Relaxed point defects in Al2Mo3O12 (Pbcn)

Each is one defect in a periodic cell, named by the atoms that it adds and removes. Nearby atoms may have rearranged, and its site needn't be the most stable one. Unless it was free, the lattice is the bulk crystal's, which may come from another functional.

One Mo vacancy (Al16Mo23O96), relaxed in r2SCAN+U:
135
Lattice="0 9.0496 9.1316 0 0 -18.2631 -12.5419 -18.0992 -9.1316" pbc="T T T"
O -12.284 -16.427 -23.312
O -9.468 -11.956 -23.091
O -11.492 -12.836 -21.583
O -10.4 -10.438 -21.138
O -4.17 -5.777 -20.004
O -11.834 -14.905 -19.587
Mo -10.625 -10.15 -19.416
O -7.167 -10.187 -19.322
O -10.44 -8.411 -19.099
O -12.246 -10.641 -18.984
O -6.589 -6.23 -18.879
Al -1.492 -2.126 -18.56
Al -4.792 -6.8 -18.55
O -9.473 -11.028 -18.418
O -3.174 -2.832 -18.16
Al -11.091 -15.77 -18.05
O -1.7 -0.552 -17.568
O -4.547 -5.307 -17.417
Mo -4.433 -3.562 -17.165
O -11.53 -14.306 -16.957
O -7.567 -9.878 -16.749
O -10.474 -7.583 -16.401
Mo -6.331 -8.867 -15.986
O -4.151 -3.252 -15.453
O -2.118 0.695 -15.292
O -5.175 -0.807 -15.079
O -11.642 -12.422 -14.789
O -7.126 -7.799 -14.846
Mo -8.13 -3.64 -14.839
Mo -10.771 -8.068 -14.715
O -10.905 -9.822 -14.585
O -8.11 -5.372 -14.545
O -12.238 -16.3 -14.38
O -6.591 -2.949 -14.333
Al -4.818 -2.28 -13.977
Al -1.618 2.045 -13.981
O -9.279 -11.758 -13.848
O -9.481 -7.485 -13.673
O -3.107 -1.63 -13.576
Al -11.038 -11.299 -13.406
Al -7.765 -6.814 -13.383
O -6.014 -6.139 -13.071
O -4.502 -3.731 -12.845
O -1.108 3.411 -12.756
Mo -4.466 -5.467 -12.587
O -1.693 0.729 -12.642
O -5.494 -1.324 -12.512
Mo -1.822 -1.03 -12.54
O -11.201 -12.771 -12.177
O -7.346 -8.269 -12.248
O -10.442 -10.242 -11.954
O -8.39 -5.792 -11.928
Mo -0.13 4.286 -11.565
Mo -12.382 -13.815 -11.384
Mo -6.27 -0.223 -11.394
O -4.221 -5.751 -10.862
O -2.138 -1.46 -10.86
O -5.048 0.798 -10.636
O -1.133 5.368 -10.602
O -11.529 -14.949 -10.337
Mo -10.68 -9.929 -10.233
Mo -8.044 -5.489 -10.227
O -7.059 -10.177 -10.145
O -10.619 -8.19 -9.976
O -7.686 -3.777 -10.001
O -12.267 -10.511 -9.755
O -6.622 -6.431 -9.796
Al -4.781 -6.83 -9.411
O -9.465 -10.735 -9.244
O -9.418 -5.961 -9.235
O -2.994 -3.125 -8.961
O -3.059 1.662 -9.03
Al -7.664 -2.307 -8.824
O -5.816 -2.662 -8.489
O -0.243 1.548 -8.531
O -4.759 -5.324 -8.262
O -1.829 -0.835 -8.248
Mo -4.4 -3.614 -8.024
Mo -1.812 0.92 -8.039
O -5.454 1.151 -8.038
O -0.826 5.973 -7.948
O -7.536 -9.869 -7.543
O -10.391 -7.643 -7.372
O -8.22 -3.378 -7.385
Mo -0.047 4.826 -6.873
Mo -6.307 -8.826 -6.813
O -4.1 -3.279 -6.325
O -2.069 1.285 -6.333
O -1.262 3.811 -6.089
O -5.206 -0.852 -5.984
O -11.901 -12.299 -5.946
Mo -10.734 -8.05 -5.692
O -7.061 -7.69 -5.698
Mo -8.065 -3.595 -5.637
O -10.894 -9.799 -5.497
O -8.214 -5.311 -5.296
O -6.471 -3.047 -5.152
Al -1.468 2.351 -4.871
Al -4.746 -2.309 -4.846
O -9.475 -7.484 -4.607
O -3.095 -1.504 -4.544
O -3.199 2.872 -4.453
Al -11.152 -11.315 -4.406
Al -7.802 -6.774 -4.213
O -0.296 7.27 -3.885
O -6.124 -5.998 -3.814
O -4.291 -3.783 -3.771
O -1.669 0.882 -3.707
Mo -4.471 -5.511 -3.46
Mo -1.828 -0.864 -3.507
O -0.794 3.433 -3.464
O -5.447 -1.371 -3.372
O -7.408 -8.252 -3.132
O -8.514 -5.877 -2.673
Mo -6.192 -0.237 -2.256
O -2.152 -1.24 -1.82
O -4.931 0.767 -1.532
O -0.884 5.281 -1.25
Mo -8.118 -5.453 -1.014
O -7.929 -3.705 -0.894
Al -1.378 6.761 -0.199
O -9.375 -6.033 0.103
Al -10.946 -7.012 0.166
O -3.029 1.819 0.187
Al -7.74 -2.244 0.317
O -0.145 1.69 0.551
O -5.964 -2.813 0.677
O -5.421 1.092 1.077
Mo -1.736 1.165 1.195
O -0.494 5.805 1.291
O -8.345 -3.369 1.695
O -0.064 6.553 2.32
O -1.687 2.69 2.546
O -3.397 2.565 4.673
O -0.306 7.433 5.172
